Relaxed structures: Zn0.5625Cd0.4375Se/MgSe0.75Te0.25 on Zn0.625Cd0.375Se(001)

Each layer is strained to the substrate's lattice, and an alloy is one quasirandom cell.

Bulk MgSe0.75Te0.25, strained in its (001) plane (16 Mg, 12 Se and 4 Te atoms), relaxed in r2SCAN+rVV10:
32
Lattice="8.235 0 0 0 8.235 0 0 0 12.7171" pbc="T T T"
Mg 0.115 4.115 0.707
Mg 3.999 4.117 0.713
Mg 0.016 0.013 0.797
Mg 4.113 8.234 0.828
Se 2.047 0.027 2.348
Se 6.197 0.032 2.344
Se 2.048 4.089 2.353
Te 6.182 4.087 2.353
Mg 1.948 6.176 3.809
Mg 2.056 2.056 3.919
Mg 6.291 6.29 3.95
Mg 6.177 1.948 4.065
Se 0.052 2.049 5.53
Se 4.065 2.043 5.523
Se 0.053 6.187 5.53
Te 4.07 6.191 5.525
Mg 0.116 0.001 7.072
Mg 0.112 4.118 7.066
Mg 4.002 0.112 7.188
Mg 4.008 4.006 7.156
Se 2.026 0.011 8.778
Te 6.206 0.01 8.781
Se 2.036 4.101 8.773
Te 6.2 4.106 8.778
Mg 2.047 2.051 10.321
Mg 2.058 6.179 10.3
Mg 6.178 2.06 10.577
Mg 6.174 6.175 10.556
Se 0.072 2.038 11.957
Se 4.04 2.027 11.96
Se 0.073 6.203 11.956
Se 4.043 6.205 11.958

A superlattice of the two layers (11 Cd, 24 Mg, 42 Se, 6 Te and 13 Zn atoms), relaxed in r2SCAN:
96
Lattice="8.235 0 0 0 8.235 0 0 0 36.6882" pbc="T T T"
Zn 0.036 0.028 0.58
Zn 4.082 0.093 0.645
Zn 0.026 4.085 0.617
Cd 4.096 4.012 0.679
Se 6.192 0.034 1.907
Se 2.042 0.112 2.025
Se 6.307 4.114 2.088
Se 1.934 3.996 2.184
Zn 2.022 1.988 3.602
Cd 6.203 2.004 3.648
Cd 2.046 6.228 3.594
Cd 6.195 6.259 3.603
Se 0.126 1.933 5.141
Se 3.988 1.945 5.084
Se 4.117 6.283 5.22
Se 0.004 6.286 5.251
Zn 4.073 0.037 6.65
Cd 4.065 4.071 6.645
Zn 0.035 0.028 6.667
Cd 0.051 4.074 6.661
Se 6.178 0.121 7.968
Se 2.045 0.004 8.101
Se 6.172 4.005 8.203
Se 2.062 4.126 8.344
Zn 2.036 1.994 9.573
Zn 6.202 1.989 9.56
Zn 2.034 6.254 9.585
Cd 6.204 6.252 9.566
Se 4.121 1.925 10.879
Se 0 2.034 10.978
Se 4.006 6.299 11.009
Se 0.115 6.193 11.106
Zn 0.029 0.037 12.425
Zn 4.087 0.038 12.424
Zn 0.038 4.077 12.4
Cd 4.07 4.07 12.395
Se 6.172 0.009 13.729
Se 2.06 0.13 13.832
Se 6.281 4.122 13.808
Se 1.947 4.002 13.945
Zn 2.037 2.021 15.391
Cd 6.175 2.042 15.405
Cd 2.042 6.226 15.362
Cd 6.197 6.21 15.397
Se 0.109 2.012 16.9
Se 3.991 2.031 16.89
Se 0.014 6.221 17.04
Se 4.108 6.213 17
Mg 0.112 4.075 18.382
Mg 3.999 4.097 18.394
Mg 0.008 0.049 18.529
Mg 4.108 0.032 18.52
Se 2.053 0.038 20.044
Se 6.182 0.05 20.049
Se 2.046 4.083 20.024
Te 6.182 4.06 20.027
Mg 1.958 6.173 21.476
Mg 2.058 2.064 21.602
Mg 6.288 6.276 21.606
Mg 6.176 1.953 21.765
Se 0.057 2.049 23.204
Se 4.061 2.049 23.203
Se 0.054 6.186 23.18
Te 4.076 6.183 23.185
Mg 0.11 4.124 24.713
Mg 0.124 8.229 24.723
Mg 4.003 0.104 24.837
Mg 4.013 4.011 24.824
Se 2.032 0.011 26.418
Te 6.209 0.008 26.42
Se 2.033 4.106 26.419
Te 6.206 4.112 26.424
Mg 2.065 6.187 27.933
Mg 2.05 2.048 27.95
Mg 6.176 2.06 28.202
Mg 6.173 6.179 28.192
Se 0.073 2.041 29.57
Se 4.04 2.029 29.593
Se 0.079 6.199 29.572
Se 4.041 6.204 29.589
Mg 0.127 4.111 31.034
Mg 0.027 0.013 31.111
Mg 3.988 4.119 31.061
Mg 4.094 8.231 31.172
Se 6.213 0.015 32.644
Se 2.025 0.016 32.683
Se 2.041 4.089 32.703
Te 6.191 4.099 32.672
Mg 2.03 2.041 34.248
Mg 1.908 6.176 34.156
Mg 6.206 1.936 34.341
Mg 6.336 6.293 34.273
Se 4.093 1.946 35.748
Te 4.082 6.264 35.781
Se 0.028 2.062 35.861
Se 0.049 6.172 35.921
